Relaxed structures from a DFT study of an adlayer of atomic O on Si-terminated hexagonal MoSi2(10-11)

They can include metastable forms and reference structures, such as a clean host or a free molecule. Learned potentials proposed many of the starting structures, and made any amorphous part.

A slab (Mo18O12Si42), relaxed in rev-vdW-DF2 with the first 27 atoms held:
72
Lattice="10.3614 0 0 -1.1248 10.3002 0 0 0 22.5" pbc="T T F"
Si 4.466 0.665 6
Si 9.451 2.389 6.018
Si 7.545 4.098 6
Si 2.169 5.822 6.018
Si 0.262 7.532 6
Si 5.248 9.255 6.018
Si 1.502 1.751 6.596
Si 4.58 5.184 6.596
Si 7.659 8.617 6.596
Si 7.383 1.099 7.139
Mo 5.476 2.832 7.148
Si 0.1 4.532 7.139
Mo 8.555 6.265 7.148
Si 3.179 7.965 7.139
Mo 1.273 9.699 7.148
Mo 9.818 0.487 7.717
Mo 2.536 3.92 7.717
Mo 5.614 7.354 7.717
Si 3.408 1.566 8.296
Mo 8.417 3.292 8.287
Si 6.487 4.999 8.296
Mo 1.134 6.726 8.287
Si -0.796 8.433 8.296
Mo 4.213 10.159 8.287
Si 0.491 2.657 8.839
Si 3.57 6.09 8.839
Si 6.649 9.524 8.839
Si 1.396 0.365 9.314
Si 4.472 3.79 9.333
Si 7.564 7.246 9.339
Si 6.341 2.05 9.415
Si 9.467 5.551 9.379
Si 2.14 8.943 9.416
Si 8.743 1.46 10.079
Si 1.422 4.935 10.121
Si 4.492 8.386 10.126
Si 7.283 4.199 10.461
Mo 5.428 6.015 10.526
Mo 8.534 9.459 10.548
Si 4.258 0.799 10.623
Mo 2.311 2.583 10.596
Si 0.021 7.633 10.643
Mo 9.69 3.644 11.021
Mo 6.7 0.153 11.175
Mo 2.478 7.024 11.293
Mo 1.082 9.856 11.493
Mo 5.295 3.026 11.582
Si 3.46 4.729 11.558
Mo 8.295 6.36 11.592
Si 6.524 8.148 11.567
Si 0.438 1.376 11.724
Si 7.768 2.442 12.369
O -0.548 5.159 12.488
O 2.43 8.849 12.579
Si 4.497 6.752 12.934
Si 6.603 5.146 12.969
Si 0.824 5.98 13.042
Si 3.964 9.499 12.963
Si 8.154 10.218 13.021
Si 2.038 3.324 13.064
O 7.862 0.888 13.161
O 0.106 1.048 13.371
Si 4.194 1.776 13.396
O 6.773 3.485 13.368
Si 8.965 7.626 13.506
O 4.588 8.182 13.784
O 1.463 4.631 13.871
O 5.364 5.71 13.938
O 4.617 0.363 14.095
O 0.048 7.096 14.101
O 2.847 2.371 14.163
O 8.371 9.017 14.175

A slab (Mo18O12Si42), relaxed in rev-vdW-DF2 with the first 27 atoms held:
72
Lattice="10.3614 0 0 -1.1248 10.3002 0 0 0 22.5" pbc="T T F"
Si 4.466 0.665 6
Si 9.451 2.389 6.018
Si 7.545 4.098 6
Si 2.169 5.822 6.018
Si 0.262 7.532 6
Si 5.248 9.255 6.018
Si 1.502 1.751 6.596
Si 4.58 5.184 6.596
Si 7.659 8.617 6.596
Si 7.383 1.099 7.139
Mo 5.476 2.832 7.148
Si 0.1 4.532 7.139
Mo 8.555 6.265 7.148
Si 3.179 7.965 7.139
Mo 1.273 9.699 7.148
Mo 9.818 0.487 7.717
Mo 2.536 3.92 7.717
Mo 5.614 7.354 7.717
Si 3.408 1.566 8.296
Mo 8.417 3.292 8.287
Si 6.487 4.999 8.296
Mo 1.134 6.726 8.287
Si -0.796 8.433 8.296
Mo 4.213 10.159 8.287
Si 0.491 2.657 8.839
Si 3.57 6.09 8.839
Si 6.649 9.524 8.839
Si 4.478 3.806 9.319
Si 1.373 0.375 9.36
Si 6.357 2.086 9.405
Si 7.559 7.214 9.355
Si 2.119 8.963 9.42
Si 9.439 5.55 9.473
Si 8.728 1.502 10.119
Si 1.402 4.937 10.094
Si 4.495 8.338 10.108
Si 4.26 0.788 10.506
Mo 2.324 2.574 10.522
Si 7.333 4.234 10.542
Mo 5.469 5.96 10.531
Mo 8.507 9.398 10.533
Si 0.082 7.609 10.586
Mo 2.503 7.045 11.149
Mo 6.66 0.17 11.157
Mo 9.726 3.622 11.178
Mo 5.216 3.021 11.541
Si 3.424 4.784 11.554
Si 6.42 8.168 11.575
Mo 1.029 9.904 11.571
Mo 8.291 6.558 11.684
Si 0.311 1.24 11.832
Si 3.527 9.322 12.518
Si 8.827 0.016 12.85
Si 7.267 2.576 12.817
Si 1.484 3.267 12.783
Si 3.566 1.803 12.947
O 8.706 3.293 12.911
Si -0.618 8.702 13.018
Si 5.953 5.338 13.099
Si 1.079 6.305 13.107
O 0.663 4.644 13.198
O 3.544 0.158 13.317
O 7.559 0.977 13.403
O 7.439 5.974 13.38
O -0.441 7.049 13.417
O 6.158 3.68 13.557
Si 3.513 6.936 13.57
O 4.027 8.481 13.889
O 2.406 2.545 13.955
O 8.45 9.322 13.954
O 4.732 5.909 14.055
O 2.107 6.554 14.4

A slab (Mo18O12Si42), relaxed in rev-vdW-DF2 with the first 27 atoms held:
72
Lattice="10.3614 0 0 -1.1248 10.3002 0 0 0 22.5" pbc="T T F"
Si 4.466 0.665 6
Si 9.451 2.389 6.018
Si 7.545 4.098 6
Si 2.169 5.822 6.018
Si 0.262 7.532 6
Si 5.248 9.255 6.018
Si 1.502 1.751 6.596
Si 4.58 5.184 6.596
Si 7.659 8.617 6.596
Si 7.383 1.099 7.139
Mo 5.476 2.832 7.148
Si 0.1 4.532 7.139
Mo 8.555 6.265 7.148
Si 3.179 7.965 7.139
Mo 1.273 9.699 7.148
Mo 9.818 0.487 7.717
Mo 2.536 3.92 7.717
Mo 5.614 7.354 7.717
Si 3.408 1.566 8.296
Mo 8.417 3.292 8.287
Si 6.487 4.999 8.296
Mo 1.134 6.726 8.287
Si -0.796 8.433 8.296
Mo 4.213 10.159 8.287
Si 0.491 2.657 8.839
Si 3.57 6.09 8.839
Si 6.649 9.524 8.839
Si 1.396 0.377 9.315
Si 7.566 7.211 9.316
Si 6.344 2.096 9.449
Si 4.484 3.792 9.353
Si 2.126 8.983 9.43
Si 9.443 5.573 9.456
Si 8.693 1.456 10.127
Si 1.434 4.921 10.061
Si 4.482 8.323 10.085
Si 7.334 4.232 10.529
Mo 5.486 5.961 10.511
Mo 8.544 9.349 10.479
Si 4.296 0.791 10.57
Mo 2.368 2.55 10.589
Si 0.113 7.608 10.559
Mo 2.495 7.053 11.132
Mo 6.723 0.084 11.156
Mo 9.722 3.616 11.152
Si 6.417 8.128 11.512
Si 0.282 1.295 11.593
Mo 5.28 3.056 11.629
Si 3.427 4.797 11.594
Mo 0.946 9.92 11.553
Mo 8.343 6.647 11.654
Si 3.473 9.306 12.542
Si 7.756 2.857 12.668
Si 1.328 3.361 12.764
Si -0.905 8.826 12.925
Si 6.026 5.483 13.028
Si 3.139 1.647 13.098
O 0.48 4.748 13.133
Si 1 6.414 13.076
Si 8.126 0.185 13.173
O 6.552 3.868 13.339
O 3.357 0.001 13.36
O 4.58 2.292 13.364
O 7.432 6.247 13.397
O -0.503 7.197 13.385
Si 3.492 6.897 13.551
O 8.174 1.706 13.841
O 8.231 9.562 13.849
O 4.001 8.442 13.89
O 1.96 2.455 14.004
O 4.74 5.88 14.009
O 2.064 6.528 14.364

A slab (Mo18O14Si42), relaxed in rev-vdW-DF2 with the first 27 atoms held:
74
Lattice="10.3614 0 0 -1.1248 10.3002 0 0 0 22.5" pbc="T T F"
Si 4.466 0.665 6
Si 9.451 2.389 6.018
Si 7.545 4.098 6
Si 2.169 5.822 6.018
Si 0.262 7.532 6
Si 5.248 9.255 6.018
Si 1.502 1.751 6.596
Si 4.58 5.184 6.596
Si 7.659 8.617 6.596
Si 7.383 1.099 7.139
Mo 5.476 2.832 7.148
Si 0.1 4.532 7.139
Mo 8.555 6.265 7.148
Si 3.179 7.965 7.139
Mo 1.273 9.699 7.148
Mo 9.818 0.487 7.717
Mo 2.536 3.92 7.717
Mo 5.614 7.354 7.717
Si 3.408 1.566 8.296
Mo 8.417 3.292 8.287
Si 6.487 4.999 8.296
Mo 1.134 6.726 8.287
Si -0.796 8.433 8.296
Mo 4.213 10.159 8.287
Si 0.491 2.657 8.839
Si 3.57 6.09 8.839
Si 6.649 9.524 8.839
Si 1.398 0.368 9.31
Si 4.488 3.766 9.324
Si 7.571 7.201 9.338
Si 9.444 5.573 9.429
Si 2.119 8.956 9.421
Si 6.363 2.127 9.452
Si 1.411 4.899 10.04
Si 8.71 1.483 10.073
Si 4.487 8.339 10.132
Mo 2.383 2.526 10.511
Mo 5.482 5.928 10.549
Si 4.258 0.788 10.557
Si 7.363 4.17 10.585
Si 0.095 7.619 10.571
Mo 8.435 9.422 10.59
Mo 6.608 0.189 11.148
Mo 9.749 3.636 11.141
Mo 2.509 6.994 11.113
Si 3.347 4.728 11.481
Si 6.472 8.066 11.529
Mo 0.984 9.907 11.533
Si 0.344 1.323 11.58
Mo 5.215 3.119 11.646
Mo 8.38 6.505 11.653
Si 3.281 9.498 12.625
O 6.119 9.066 12.899
Si 7.504 10.073 12.886
Si 2.885 1.95 13.011
O 0.427 4.684 13.03
Si 1.05 6.285 13.04
Si -0.63 8.772 12.995
O 7.752 1.228 13.072
Si 8.123 2.911 13.066
Si 6.071 5.356 13.065
O 3.263 0.307 13.352
O 4.315 2.655 13.379
O 6.648 3.69 13.379
O 7.515 6.079 13.39
O -0.418 7.122 13.394
Si 0.278 3.109 13.523
Si 3.493 6.917 13.507
O 3.709 8.527 13.914
O 4.829 5.994 13.977
O 8.574 9.496 14.018
O 1.657 2.442 14.085
O 2.113 6.366 14.323
O 9.232 2.959 14.365

A slab (Mo18O14Si42), relaxed in rev-vdW-DF2 with the first 27 atoms held:
74
Lattice="10.3614 0 0 -1.1248 10.3002 0 0 0 22.5" pbc="T T F"
Si 4.466 0.665 6
Si 9.451 2.389 6.018
Si 7.545 4.098 6
Si 2.169 5.822 6.018
Si 0.262 7.532 6
Si 5.248 9.255 6.018
Si 1.502 1.751 6.596
Si 4.58 5.184 6.596
Si 7.659 8.617 6.596
Si 7.383 1.099 7.139
Mo 5.476 2.832 7.148
Si 0.1 4.532 7.139
Mo 8.555 6.265 7.148
Si 3.179 7.965 7.139
Mo 1.273 9.699 7.148
Mo 9.818 0.487 7.717
Mo 2.536 3.92 7.717
Mo 5.614 7.354 7.717
Si 3.408 1.566 8.296
Mo 8.417 3.292 8.287
Si 6.487 4.999 8.296
Mo 1.134 6.726 8.287
Si -0.796 8.433 8.296
Mo 4.213 10.159 8.287
Si 0.491 2.657 8.839
Si 3.57 6.09 8.839
Si 6.649 9.524 8.839
Si 1.397 0.374 9.307
Si 4.475 3.781 9.333
Si 7.593 7.2 9.323
Si 6.364 2.139 9.438
Si 9.45 5.546 9.432
Si 2.112 8.945 9.439
Si 8.708 1.46 10.035
Si 1.368 4.957 10.187
Si 4.474 8.349 10.167
Si 4.261 0.82 10.541
Mo 2.392 2.567 10.496
Mo 8.469 9.421 10.54
Si 7.375 4.146 10.575
Mo 5.499 5.929 10.575
Si 0.096 7.612 10.673
Mo 6.613 0.221 11.149
Mo 9.739 3.524 11.052
Mo 2.522 7.043 11.231
Si 3.336 4.767 11.53
Si 6.528 8.101 11.491
Mo 1.004 9.972 11.541
Si 0.333 1.338 11.586
Mo 5.222 3.149 11.635
Mo 8.386 6.469 11.639
Si 3.342 9.664 12.631
O 6.196 9.1 12.854
Si 7.559 10.131 12.851
O 7.76 1.25 13.039
Si 2.842 2.059 13.013
Si 8.194 2.926 13.032
Si 6.181 5.377 13.068
Si -0.457 8.948 13.214
O 3.281 0.423 13.348
O 6.681 3.702 13.324
O 4.276 2.783 13.369
O 7.68 6.033 13.379
Si 0.283 3.526 13.452
Si 1.233 6.51 13.499
Si 3.702 7.126 13.579
O 1.56 2.53 13.949
O 0.665 5.038 13.907
O -0.118 7.484 13.871
O 3.908 8.761 13.895
O 5.045 6.175 13.977
O 8.605 9.635 14.036
O 9.253 3.076 14.299
O 2.458 6.731 14.6

A slab (Mo18O14Si42), relaxed in rev-vdW-DF2 with the first 27 atoms held:
74
Lattice="10.3614 0 0 -1.1248 10.3002 0 0 0 22.5" pbc="T T F"
Si 4.466 0.665 6
Si 9.451 2.389 6.018
Si 7.545 4.098 6
Si 2.169 5.822 6.018
Si 0.262 7.532 6
Si 5.248 9.255 6.018
Si 1.502 1.751 6.596
Si 4.58 5.184 6.596
Si 7.659 8.617 6.596
Si 7.383 1.099 7.139
Mo 5.476 2.832 7.148
Si 0.1 4.532 7.139
Mo 8.555 6.265 7.148
Si 3.179 7.965 7.139
Mo 1.273 9.699 7.148
Mo 9.818 0.487 7.717
Mo 2.536 3.92 7.717
Mo 5.614 7.354 7.717
Si 3.408 1.566 8.296
Mo 8.417 3.292 8.287
Si 6.487 4.999 8.296
Mo 1.134 6.726 8.287
Si -0.796 8.433 8.296
Mo 4.213 10.159 8.287
Si 0.491 2.657 8.839
Si 3.57 6.09 8.839
Si 6.649 9.524 8.839
Si 1.394 0.376 9.333
Si 4.489 3.775 9.331
Si 7.568 7.198 9.304
Si 9.439 5.548 9.394
Si 2.146 8.982 9.417
Si 6.341 2.108 9.469
Si 8.694 1.489 10.04
Si 1.41 4.913 10.069
Si 4.514 8.316 10.102
Mo 2.352 2.559 10.474
Mo 8.454 9.455 10.543
Si 4.266 0.823 10.605
Si 7.358 4.128 10.592
Mo 5.486 5.916 10.564
Si 0.051 7.686 10.616
Mo 6.66 0.139 11.109
Mo 2.532 7.084 11.083
Mo 9.764 3.667 11.277
Si 3.366 4.681 11.455
Si 6.535 8.057 11.541
Si 0.269 1.338 11.562
Mo 8.381 6.449 11.554
Mo 1.023 9.985 11.619
Mo 5.17 3.042 11.659
O -0.255 5.588 12.378
Si 3.289 9.284 12.375
O 6.187 9.037 12.918
Si 7.564 10.064 12.87
O 7.726 1.179 13.006
Si 2.687 1.741 13.003
Si 8.129 2.85 13.114
Si 6.157 5.288 13.05
O 4.229 2.216 13.293
Si 3.761 6.964 13.276
O 6.593 3.607 13.385
O 7.604 5.977 13.379
O 2.161 6.416 13.402
Si -0.319 8.975 13.432
Si 0.565 6.09 13.716
Si 0.237 3.302 13.818
O 3.755 8.523 13.843
O 4.889 5.964 13.963
O 1.578 2.362 14.104
O 8.621 9.618 14.071
O -0.115 7.507 14.2
O 9.135 2.81 14.459
O 0.57 4.743 14.619

A slab (Mo18O16Si42), relaxed in rev-vdW-DF2 with the first 27 atoms held:
76
Lattice="10.3614 0 0 -1.1248 10.3002 0 0 0 22.5" pbc="T T F"
Si 4.466 0.665 6
Si 9.451 2.389 6.018
Si 7.545 4.098 6
Si 2.169 5.822 6.018
Si 0.262 7.532 6
Si 5.248 9.255 6.018
Si 1.502 1.751 6.596
Si 4.58 5.184 6.596
Si 7.659 8.617 6.596
Si 7.383 1.099 7.139
Mo 5.476 2.832 7.148
Si 0.1 4.532 7.139
Mo 8.555 6.265 7.148
Si 3.179 7.965 7.139
Mo 1.273 9.699 7.148
Mo 9.818 0.487 7.717
Mo 2.536 3.92 7.717
Mo 5.614 7.354 7.717
Si 3.408 1.566 8.296
Mo 8.417 3.292 8.287
Si 6.487 4.999 8.296
Mo 1.134 6.726 8.287
Si -0.796 8.433 8.296
Mo 4.213 10.159 8.287
Si 0.491 2.657 8.839
Si 3.57 6.09 8.839
Si 6.649 9.524 8.839
Si 1.401 0.364 9.275
Si 4.481 3.801 9.282
Si 9.424 5.533 9.42
Si 7.553 7.206 9.367
Si 2.171 8.944 9.369
Si 6.318 2.11 9.459
Si 8.659 1.485 10.09
Si 1.41 4.895 10.096
Si 4.501 8.389 10.149
Si 4.219 0.715 10.515
Mo 2.417 2.532 10.519
Mo 5.488 5.965 10.548
Si 7.326 4.138 10.575
Si 0 7.569 10.555
Mo 8.401 9.401 10.631
Mo 6.574 0.282 11.164
Mo 9.726 3.598 11.173
Mo 2.469 7.087 11.218
Si 0.319 1.291 11.518
Mo 5.07 3.091 11.518
Si 3.409 4.854 11.516
Mo 0.964 9.876 11.51
Mo 8.341 6.417 11.656
Si 6.439 8.085 11.654
O 2.38 8.774 12.521
O 3.348 2.469 12.671
O 5.544 0.124 12.876
Si 6.031 5.167 13.046
Si -0.599 8.761 13.027
Si 7.506 9.893 13.025
O 7.857 1.088 13.106
Si 8.025 2.793 13.065
O 0.433 4.568 13.116
Si 1.025 6.175 13.108
O 6.39 8.663 13.247
O 7.524 5.811 13.349
Si 2.516 1.235 13.399
O 6.468 3.459 13.35
O -0.363 7.117 13.466
Si 0.138 3.007 13.61
Si 3.316 9.545 13.646
Si 3.569 6.712 13.755
O 4.854 5.711 14.103
O 8.714 9.525 14.106
O 1.34 2.127 14.259
O 3.45 0.311 14.445
O 9.058 2.969 14.401
O 2.106 6.194 14.387
O 3.867 8.206 14.43

A slab (Mo18O16Si42), relaxed in rev-vdW-DF2 with the first 27 atoms held:
76
Lattice="10.3614 0 0 -1.1248 10.3002 0 0 0 22.5" pbc="T T F"
Si 4.466 0.665 6
Si 9.451 2.389 6.018
Si 7.545 4.098 6
Si 2.169 5.822 6.018
Si 0.262 7.532 6
Si 5.248 9.255 6.018
Si 1.502 1.751 6.596
Si 4.58 5.184 6.596
Si 7.659 8.617 6.596
Si 7.383 1.099 7.139
Mo 5.476 2.832 7.148
Si 0.1 4.532 7.139
Mo 8.555 6.265 7.148
Si 3.179 7.965 7.139
Mo 1.273 9.699 7.148
Mo 9.818 0.487 7.717
Mo 2.536 3.92 7.717
Mo 5.614 7.354 7.717
Si 3.408 1.566 8.296
Mo 8.417 3.292 8.287
Si 6.487 4.999 8.296
Mo 1.134 6.726 8.287
Si -0.796 8.433 8.296
Mo 4.213 10.159 8.287
Si 0.491 2.657 8.839
Si 3.57 6.09 8.839
Si 6.649 9.524 8.839
Si 1.401 0.364 9.275
Si 4.481 3.801 9.283
Si 9.424 5.533 9.419
Si 7.553 7.206 9.367
Si 2.171 8.944 9.368
Si 6.318 2.11 9.459
Si 8.658 1.485 10.089
Si 1.411 4.895 10.095
Si 4.501 8.389 10.149
Si 4.219 0.715 10.515
Mo 2.417 2.531 10.52
Mo 5.488 5.965 10.548
Si 7.325 4.138 10.574
Si 0 7.569 10.555
Mo 8.401 9.401 10.631
Mo 6.574 0.282 11.165
Mo 9.726 3.599 11.173
Mo 2.469 7.087 11.217
Si 0.319 1.292 11.517
Mo 5.07 3.091 11.518
Si 3.41 4.855 11.516
Mo 0.964 9.876 11.51
Mo 8.341 6.416 11.656
Si 6.439 8.085 11.654
O 2.38 8.774 12.521
O 3.349 2.468 12.671
O 5.544 0.124 12.876
Si 6.031 5.167 13.046
Si -0.599 8.761 13.027
Si 7.507 9.893 13.025
O 7.857 1.088 13.106
Si 8.025 2.793 13.064
O 0.433 4.568 13.116
Si 1.025 6.175 13.107
O 6.391 8.663 13.247
O 7.525 5.811 13.349
Si 2.517 1.235 13.399
O 6.468 3.459 13.35
O -0.362 7.118 13.467
Si 0.139 3.006 13.61
Si 3.316 9.544 13.646
Si 3.57 6.711 13.755
O 4.854 5.711 14.103
O 8.715 9.525 14.106
O 1.34 2.127 14.259
O 3.451 0.31 14.445
O 9.059 2.969 14.401
O 2.107 6.194 14.386
O 3.868 8.206 14.429

A slab (Mo18O16Si42), relaxed in rev-vdW-DF2 with the first 27 atoms held:
76
Lattice="10.3614 0 0 -1.1248 10.3002 0 0 0 22.5" pbc="T T F"
Si 4.466 0.665 6
Si 9.451 2.389 6.018
Si 7.545 4.098 6
Si 2.169 5.822 6.018
Si 0.262 7.532 6
Si 5.248 9.255 6.018
Si 1.502 1.751 6.596
Si 4.58 5.184 6.596
Si 7.659 8.617 6.596
Si 7.383 1.099 7.139
Mo 5.476 2.832 7.148
Si 0.1 4.532 7.139
Mo 8.555 6.265 7.148
Si 3.179 7.965 7.139
Mo 1.273 9.699 7.148
Mo 9.818 0.487 7.717
Mo 2.536 3.92 7.717
Mo 5.614 7.354 7.717
Si 3.408 1.566 8.296
Mo 8.417 3.292 8.287
Si 6.487 4.999 8.296
Mo 1.134 6.726 8.287
Si -0.796 8.433 8.296
Mo 4.213 10.159 8.287
Si 0.491 2.657 8.839
Si 3.57 6.09 8.839
Si 6.649 9.524 8.839
Si 1.394 0.354 9.283
Si 4.478 3.792 9.309
Si 9.419 5.54 9.42
Si 7.549 7.206 9.37
Si 2.182 8.965 9.388
Si 6.335 2.109 9.467
Si 8.679 1.48 10.097
Si 1.394 4.916 10.07
Si 4.514 8.366 10.129
Mo 2.349 2.566 10.451
Si 4.211 0.785 10.563
Si 7.334 4.139 10.579
Mo 5.473 5.94 10.577
Si 0.01 7.575 10.558
Mo 8.438 9.396 10.624
Mo 6.602 0.247 11.128
Mo 9.742 3.604 11.15
Mo 2.479 7.071 11.199
Si 0.352 1.301 11.535
Si 3.34 4.765 11.493
Mo 1.015 9.926 11.535
Mo 5.101 3.071 11.601
Mo 8.345 6.427 11.655
Si 6.44 8.089 11.676
O 2.387 8.718 12.52
O 4.492 10.239 12.84
Si 7.548 9.859 13.038
O 7.895 1.05 13.113
O 4.052 2.318 13.114
Si 8.132 2.739 13.077
O 0.411 4.577 13.075
Si 6.108 5.107 13.077
Si 1.052 6.162 13.097
Si -0.515 8.793 13.069
O 6.486 8.592 13.293
Si 2.818 1.285 13.438
O 6.603 3.436 13.38
O 7.578 5.808 13.354
O -0.291 7.148 13.49
Si 0.291 2.987 13.566
Si 3.61 6.6 13.74
Si 3.37 9.427 13.65
O 4.898 5.614 14.107
O 8.771 9.543 14.121
O 1.611 2.263 14.174
O 9.225 2.867 14.377
O 2.143 6.095 14.366
O 3.914 8.082 14.418
O 3.517 0.16 14.491

A slab (Mo18O16Si42), relaxed in rev-vdW-DF2 with the first 27 atoms held:
76
Lattice="10.3614 0 0 -1.1248 10.3002 0 0 0 22.5" pbc="T T F"
Si 4.466 0.665 6
Si 9.451 2.389 6.018
Si 7.545 4.098 6
Si 2.169 5.822 6.018
Si 0.262 7.532 6
Si 5.248 9.255 6.018
Si 1.502 1.751 6.596
Si 4.58 5.184 6.596
Si 7.659 8.617 6.596
Si 7.383 1.099 7.139
Mo 5.476 2.832 7.148
Si 0.1 4.532 7.139
Mo 8.555 6.265 7.148
Si 3.179 7.965 7.139
Mo 1.273 9.699 7.148
Mo 9.818 0.487 7.717
Mo 2.536 3.92 7.717
Mo 5.614 7.354 7.717
Si 3.408 1.566 8.296
Mo 8.417 3.292 8.287
Si 6.487 4.999 8.296
Mo 1.134 6.726 8.287
Si -0.796 8.433 8.296
Mo 4.213 10.159 8.287
Si 0.491 2.657 8.839
Si 3.57 6.09 8.839
Si 6.649 9.524 8.839
Si 1.394 0.354 9.284
Si 4.478 3.792 9.31
Si 9.419 5.54 9.42
Si 7.549 7.206 9.37
Si 2.182 8.965 9.388
Si 6.335 2.109 9.467
Si 8.679 1.481 10.097
Si 1.394 4.916 10.069
Si 4.514 8.366 10.13
Mo 2.349 2.566 10.451
Si 4.21 0.785 10.564
Si 7.334 4.139 10.579
Mo 5.473 5.94 10.577
Si 0.01 7.575 10.558
Mo 8.438 9.396 10.624
Mo 6.603 0.247 11.127
Mo 9.742 3.605 11.151
Mo 2.479 7.071 11.199
Si 0.352 1.302 11.535
Si 3.338 4.764 11.494
Mo 1.015 9.926 11.535
Mo 5.101 3.071 11.603
Mo 8.345 6.428 11.655
Si 6.439 8.089 11.677
O 2.386 8.716 12.521
O 4.493 10.237 12.839
Si 7.548 9.859 13.039
O 7.895 1.049 13.113
O 4.056 2.316 13.116
Si 8.132 2.739 13.077
O 0.41 4.577 13.076
Si 6.109 5.106 13.078
Si 1.053 6.162 13.098
Si -0.515 8.795 13.071
O 6.487 8.591 13.294
Si 2.82 1.285 13.438
O 6.603 3.436 13.381
O 7.579 5.809 13.355
O -0.289 7.149 13.492
Si 0.292 2.987 13.567
Si 3.611 6.599 13.74
Si 3.37 9.425 13.651
O 4.899 5.614 14.108
O 8.771 9.544 14.123
O 1.613 2.264 14.173
O 9.226 2.866 14.377
O 2.144 6.093 14.367
O 3.914 8.081 14.418
O 3.518 0.159 14.492

A slab (Mo18O18Si42), relaxed in rev-vdW-DF2 with the first 27 atoms held:
78
Lattice="10.3614 0 0 -1.1248 10.3002 0 0 0 22.5" pbc="T T F"
Si 4.466 0.665 6
Si 9.451 2.389 6.018
Si 7.545 4.098 6
Si 2.169 5.822 6.018
Si 0.262 7.532 6
Si 5.248 9.255 6.018
Si 1.502 1.751 6.596
Si 4.58 5.184 6.596
Si 7.659 8.617 6.596
Si 7.383 1.099 7.139
Mo 5.476 2.832 7.148
Si 0.1 4.532 7.139
Mo 8.555 6.265 7.148
Si 3.179 7.965 7.139
Mo 1.273 9.699 7.148
Mo 9.818 0.487 7.717
Mo 2.536 3.92 7.717
Mo 5.614 7.354 7.717
Si 3.408 1.566 8.296
Mo 8.417 3.292 8.287
Si 6.487 4.999 8.296
Mo 1.134 6.726 8.287
Si -0.796 8.433 8.296
Mo 4.213 10.159 8.287
Si 0.491 2.657 8.839
Si 3.57 6.09 8.839
Si 6.649 9.524 8.839
Si 4.457 3.816 9.349
Si 7.56 7.207 9.31
Si 1.396 0.338 9.353
Si 2.159 8.956 9.434
Si 6.317 2.151 9.465
Si 9.417 5.512 9.453
Si 8.648 1.478 10.088
Si 1.389 4.969 10.058
Si 4.495 8.409 10.076
Mo 2.284 2.575 10.504
Mo 5.397 6.022 10.519
Mo 8.475 9.405 10.52
Si 4.183 0.816 10.579
Si 7.335 4.152 10.662
Si 0.011 7.6 10.753
Mo 6.592 0.233 11.076
Mo 9.803 3.465 11.095
Mo 2.599 7.098 11.288
Si 0.284 1.157 11.559
Si 3.264 4.726 11.623
Mo 8.296 6.405 11.6
Si 6.52 8.164 11.573
Mo 5.138 3.166 11.685
Mo 1.115 9.919 11.673
O 1.261 3.416 12.365
O 4.484 6.808 12.436
O 2.634 8.739 12.637
O 4.766 10.26 12.847
Si 7.865 9.685 13.079
O 4.359 2.27 13.206
O 7.847 5.574 13.212
O 6.749 8.433 13.228
Si 8.644 2.499 13.315
Si 6.483 4.603 13.445
O 8.341 0.85 13.453
Si 3.113 1.269 13.639
Si 0.105 8.834 13.616
Si 3.703 9.419 13.743
Si 1.649 6.222 13.766
O 7.228 3.184 13.925
Si 0.979 3.304 14.006
Si 4.498 6.7 14.106
O 9.004 9.233 14.217
O 0.657 7.473 14.321
O 9.872 2.724 14.407
O 0.93 4.879 14.407
O 2.11 2.247 14.546
O 5.654 5.61 14.504
O 3.886 0.136 14.622
O 3.06 6.151 14.615
O 4.455 8.267 14.625

A slab (Mo18O18Si42), relaxed in rev-vdW-DF2 with the first 27 atoms held:
78
Lattice="10.3614 0 0 -1.1248 10.3002 0 0 0 22.5" pbc="T T F"
Si 4.466 0.665 6
Si 9.451 2.389 6.018
Si 7.545 4.098 6
Si 2.169 5.822 6.018
Si 0.262 7.532 6
Si 5.248 9.255 6.018
Si 1.502 1.751 6.596
Si 4.58 5.184 6.596
Si 7.659 8.617 6.596
Si 7.383 1.099 7.139
Mo 5.476 2.832 7.148
Si 0.1 4.532 7.139
Mo 8.555 6.265 7.148
Si 3.179 7.965 7.139
Mo 1.273 9.699 7.148
Mo 9.818 0.487 7.717
Mo 2.536 3.92 7.717
Mo 5.614 7.354 7.717
Si 3.408 1.566 8.296
Mo 8.417 3.292 8.287
Si 6.487 4.999 8.296
Mo 1.134 6.726 8.287
Si -0.796 8.433 8.296
Mo 4.213 10.159 8.287
Si 0.491 2.657 8.839
Si 3.57 6.09 8.839
Si 6.649 9.524 8.839
Si 1.411 0.32 9.317
Si 4.459 3.79 9.341
Si 7.556 7.216 9.326
Si 9.416 5.553 9.42
Si 2.174 8.942 9.416
Si 6.324 2.122 9.462
Si 1.353 4.964 10.114
Si 4.505 8.413 10.067
Si 8.659 1.506 10.152
Mo 2.315 2.549 10.46
Mo 5.381 6.012 10.527
Mo 8.477 9.423 10.538
Si 4.207 0.784 10.575
Si 7.222 4.152 10.651
Si -0.002 7.59 10.742
Mo 6.61 0.227 11.104
Mo 9.634 3.642 11.064
Mo 2.602 7.081 11.251
Si 0.415 1.177 11.505
Si 3.306 4.713 11.555
Mo 8.281 6.37 11.62
Si 6.505 8.163 11.58
Mo 1.139 9.868 11.633
Mo 5.116 3.127 11.697
O 0.794 2.716 12.346
O 4.464 6.803 12.44
O 2.619 8.691 12.635
O 4.74 10.228 12.876
Si 7.847 9.699 13.059
O 4.269 2.243 13.211
O 7.719 5.547 13.214
O 6.758 8.424 13.235
Si 8.462 2.548 13.345
O 8.298 0.871 13.388
Si 6.347 4.597 13.456
Si 1.595 6.167 13.548
Si 0.042 8.764 13.516
Si 3.066 1.195 13.62
Si 3.672 9.382 13.748
Si 0.805 3.11 14.001
O 7.048 3.168 13.984
O 0.907 4.716 13.955
Si 4.388 6.663 14.106
O 0.493 7.316 14.137
O 9.004 9.28 14.192
O 1.995 2.141 14.528
O 9.676 2.729 14.5
O 5.52 5.566 14.54
O 2.913 6.125 14.539
O 3.834 0.086 14.624
O 4.387 8.216 14.65
